Relaxed structures: Fm-3m Al(111) on I4/mcm TlInTe2(100)

18 cells of Al(111) on 2 of TlInTe2(100), with [10-1] along [010]; the film is strained by +1.1% and −1.1% in the plane and +0.2% along its normal. The learned potential PET-MAD placed the film on the substrate, for up to three pairs of terminations. DFT then relaxed up to 6 Å on each side of the interface, with the rest of the substrate held and the rest of the film rigid, and the same atoms of each slab alone.

The interface (Al108In24Te48Tl24), relaxed in r2SCAN+rVV10:
204
Lattice="0 8.5344 0 -14.4605 0 0 0 0 51.84" pbc="T T F"
Te -7.238 1.565 6.622
Te -0.007 1.565 6.622
Te -10.854 6.982 6.626
Te -3.624 6.982 6.626
In -12.659 0.013 8.092
In -9.043 0.005 8.091
In -5.429 0.013 8.092
In -1.813 0.005 8.091
Tl -12.654 4.28 8.345
Tl -9.036 4.254 8.343
Tl -5.423 4.28 8.345
Tl -1.806 4.254 8.343
Te -10.848 1.517 9.691
Te -3.618 1.517 9.691
Te -7.234 7.028 9.687
Te -0.004 7.028 9.687
Te -7.231 2.722 10.966
Te -0.001 2.722 10.966
Te -10.845 5.811 10.966
Te -3.615 5.811 10.966
Tl -12.653 0 12.495
Tl -9.038 0 12.495
Tl -5.423 0 12.495
Tl -1.808 0 12.495
In -12.653 4.267 12.495
In -9.038 4.267 12.495
In -5.423 4.267 12.495
In -1.808 4.267 12.495
Te -10.845 2.728 14.035
Te -3.615 2.728 14.035
Te -7.23 5.806 14.035
Te 0 5.806 14.035
Te -7.23 1.539 15.224
Te 0 1.539 15.224
Te -10.845 6.995 15.224
Te -3.615 6.995 15.224
In -12.653 0 16.763
In -9.038 0 16.763
In -5.423 0 16.763
In -1.808 0 16.763
Tl -12.653 4.267 16.763
Tl -9.038 4.267 16.763
Tl -5.423 4.267 16.763
Tl -1.808 4.267 16.763
Te -10.845 1.539 18.302
Te -3.615 1.539 18.302
Te -7.23 6.995 18.302
Te 0 6.995 18.302
Te -7.23 2.728 19.491
Te 0 2.728 19.491
Te -10.845 5.806 19.491
Te -3.615 5.806 19.491
Tl -12.653 0 21.03
Tl -9.038 0 21.03
Tl -5.423 0 21.03
Tl -1.808 0 21.03
In -12.653 4.267 21.03
In -9.038 4.267 21.03
In -5.423 4.267 21.03
In -1.808 4.267 21.03
Te -10.845 2.728 22.569
Te -3.615 2.728 22.569
Te -7.23 5.806 22.569
Te 0 5.806 22.569
Te -7.23 1.539 23.758
Te 0 1.539 23.758
Te -10.845 6.995 23.758
Te -3.615 6.995 23.758
In -12.653 0 25.297
In -9.038 0 25.297
In -5.423 0 25.297
In -1.808 0 25.297
Tl -12.653 4.267 25.297
Tl -9.038 4.267 25.297
Tl -5.423 4.267 25.297
Tl -1.808 4.267 25.297
Te -10.848 1.525 26.858
Te -3.613 1.536 26.858
Te -14.456 7.008 26.865
Te -7.23 7.02 26.863
Te -14.458 2.608 27.916
Te -10.818 5.883 27.944
Te -3.62 5.941 27.909
Te -7.232 2.654 27.984
In -12.657 4.251 29.394
In -5.397 4.309 29.407
In -1.783 4.311 29.359
In -9.038 4.271 29.494
Tl -12.689 8.463 29.518
Tl -9.032 8.532 29.459
Tl -5.376 0.122 29.611
Tl -1.823 0.051 29.552
Te -10.884 2.611 30.915
Te -7.19 5.953 30.898
Te -3.581 2.812 31.04
Te -14.438 5.792 31.033
Al -11.405 3.04 33.643
Al -6.581 5.825 33.643
Al -11.397 0.154 33.704
Al -6.587 0.153 33.672
Al -1.761 0.156 33.665
Al -4.191 1.528 33.712
Al -13.798 1.596 33.656
Al -8.975 1.576 33.706
Al -6.579 2.987 33.731
Al -1.73 3.005 33.74
Al -13.803 4.425 33.669
Al -4.188 4.441 33.701
Al -11.396 5.869 33.735
Al -1.794 5.854 33.697
Al -13.799 7.315 33.697
Al -9.007 7.282 33.709
Al -4.181 7.266 33.662
Al -8.998 4.433 33.798
Al -9.769 0.159 36.045
Al -4.956 0.15 36.037
Al -0.129 0.172 36.038
Al -12.177 1.593 36.024
Al -7.364 1.582 36.047
Al -2.542 1.576 36.035
Al -4.95 3.002 36.048
Al -0.127 3.008 36.046
Al -4.956 5.848 36.045
Al -0.128 5.847 36.02
Al -12.184 7.289 36.047
Al -7.357 7.265 36.029
Al -2.548 7.272 36.035
Al -9.785 3.003 36.056
Al -12.186 4.429 36.054
Al -7.358 4.424 36.062
Al -2.555 4.432 36.059
Al -9.787 5.859 36.071
Al -12.947 0.163 38.329
Al -8.127 0.163 38.329
Al -3.307 0.163 38.329
Al -10.537 1.585 38.329
Al -5.717 1.585 38.329
Al -0.897 1.585 38.329
Al -12.947 3.007 38.329
Al -8.127 3.007 38.329
Al -3.307 3.007 38.329
Al -10.537 4.43 38.329
Al -5.717 4.43 38.329
Al -0.897 4.43 38.329
Al -12.947 5.852 38.329
Al -8.127 5.852 38.329
Al -3.307 5.852 38.329
Al -10.537 7.275 38.329
Al -5.717 7.275 38.329
Al -0.897 7.275 38.329
Al -11.341 0.163 40.629
Al -6.521 0.163 40.629
Al -1.7 0.163 40.629
Al -13.751 1.585 40.629
Al -8.931 1.585 40.629
Al -4.111 1.585 40.629
Al -11.341 3.007 40.629
Al -6.521 3.007 40.629
Al -1.7 3.007 40.629
Al -13.751 4.43 40.629
Al -8.931 4.43 40.629
Al -4.111 4.43 40.629
Al -11.341 5.852 40.629
Al -6.521 5.852 40.629
Al -1.7 5.852 40.629
Al -13.751 7.275 40.629
Al -8.931 7.275 40.629
Al -4.111 7.275 40.629
Al -9.715 0.159 42.925
Al -4.894 0.159 42.925
Al -0.074 0.159 42.925
Al -12.125 1.581 42.925
Al -7.305 1.581 42.925
Al -2.484 1.581 42.925
Al -9.715 3.003 42.925
Al -4.894 3.003 42.925
Al -0.074 3.003 42.925
Al -12.125 4.426 42.925
Al -7.305 4.426 42.925
Al -2.484 4.426 42.925
Al -9.715 5.848 42.925
Al -4.894 5.848 42.925
Al -0.074 5.848 42.925
Al -12.125 7.271 42.925
Al -7.305 7.271 42.925
Al -2.484 7.271 42.925
Al -12.917 0.152 45.243
Al -8.097 0.152 45.243
Al -3.277 0.152 45.243
Al -10.507 1.575 45.243
Al -5.687 1.575 45.243
Al -0.867 1.575 45.243
Al -12.917 2.997 45.243
Al -8.097 2.997 45.243
Al -3.277 2.997 45.243
Al -10.507 4.42 45.243
Al -5.687 4.42 45.243
Al -0.867 4.42 45.243
Al -12.917 5.842 45.243
Al -8.097 5.842 45.243
Al -3.277 5.842 45.243
Al -10.507 7.264 45.243
Al -5.687 7.264 45.243
Al -0.867 7.264 45.243

The strained slab of Fm-3m Al(111) alone (Al108), relaxed in r2SCAN+rVV10:
108
Lattice="0 8.5344 0 -14.4605 0 0 0 0 25.6" pbc="T T F"
Al -11.414 0.172 7.028
Al -6.594 0.172 7.028
Al -1.774 0.172 7.029
Al -13.824 1.594 7.028
Al -9.004 1.594 7.028
Al -4.184 1.595 7.028
Al -11.414 3.016 7.028
Al -6.594 3.017 7.028
Al -1.774 3.017 7.028
Al -13.824 4.439 7.029
Al -9.004 4.439 7.028
Al -4.184 4.44 7.029
Al -11.414 5.861 7.028
Al -6.594 5.862 7.028
Al -1.774 5.862 7.028
Al -13.824 7.284 7.028
Al -9.004 7.284 7.028
Al -4.184 7.284 7.028
Al -9.782 0.172 9.37
Al -4.962 0.172 9.37
Al -0.142 0.172 9.37
Al -12.192 1.595 9.37
Al -7.372 1.594 9.37
Al -2.552 1.595 9.37
Al -9.782 3.017 9.37
Al -4.962 3.017 9.37
Al -0.142 3.017 9.37
Al -12.192 4.439 9.37
Al -7.372 4.439 9.37
Al -2.552 4.439 9.37
Al -9.782 5.862 9.37
Al -4.962 5.862 9.37
Al -0.142 5.862 9.37
Al -12.192 7.284 9.37
Al -7.372 7.284 9.37
Al -2.552 7.284 9.37
Al -12.974 0.171 11.65
Al -8.154 0.171 11.65
Al -3.334 0.171 11.65
Al -10.564 1.594 11.65
Al -5.744 1.594 11.65
Al -0.924 1.594 11.65
Al -12.974 3.016 11.65
Al -8.154 3.016 11.65
Al -3.334 3.016 11.65
Al -10.564 4.439 11.65
Al -5.744 4.439 11.65
Al -0.924 4.439 11.65
Al -12.974 5.861 11.65
Al -8.154 5.861 11.65
Al -3.334 5.861 11.65
Al -10.564 7.283 11.65
Al -5.744 7.283 11.65
Al -0.924 7.283 11.65
Al -11.367 0.171 13.95
Al -6.547 0.171 13.95
Al -1.727 0.171 13.95
Al -13.777 1.594 13.95
Al -8.957 1.594 13.95
Al -4.137 1.594 13.95
Al -11.367 3.016 13.95
Al -6.547 3.016 13.95
Al -1.727 3.016 13.95
Al -13.777 4.439 13.95
Al -8.957 4.439 13.95
Al -4.137 4.439 13.95
Al -11.367 5.861 13.95
Al -6.547 5.861 13.95
Al -1.727 5.861 13.95
Al -13.777 7.283 13.95
Al -8.957 7.283 13.95
Al -4.137 7.283 13.95
Al -9.741 0.167 16.246
Al -4.921 0.167 16.246
Al -0.101 0.167 16.246
Al -12.151 1.59 16.246
Al -7.331 1.59 16.246
Al -2.511 1.59 16.246
Al -9.741 3.012 16.246
Al -4.921 3.012 16.246
Al -0.101 3.012 16.246
Al -12.151 4.435 16.246
Al -7.331 4.435 16.246
Al -2.511 4.435 16.246
Al -9.741 5.857 16.246
Al -4.921 5.857 16.246
Al -0.101 5.857 16.246
Al -12.151 7.279 16.246
Al -7.331 7.279 16.246
Al -2.511 7.279 16.246
Al -12.944 0.161 18.564
Al -8.124 0.161 18.564
Al -3.304 0.161 18.564
Al -10.534 1.583 18.564
Al -5.714 1.583 18.564
Al -0.893 1.583 18.564
Al -12.944 3.006 18.564
Al -8.124 3.006 18.564
Al -3.304 3.006 18.564
Al -10.534 4.428 18.564
Al -5.714 4.428 18.564
Al -0.893 4.428 18.564
Al -12.944 5.851 18.564
Al -8.124 5.851 18.564
Al -3.304 5.851 18.564
Al -10.534 7.273 18.564
Al -5.714 7.273 18.564
Al -0.893 7.273 18.564
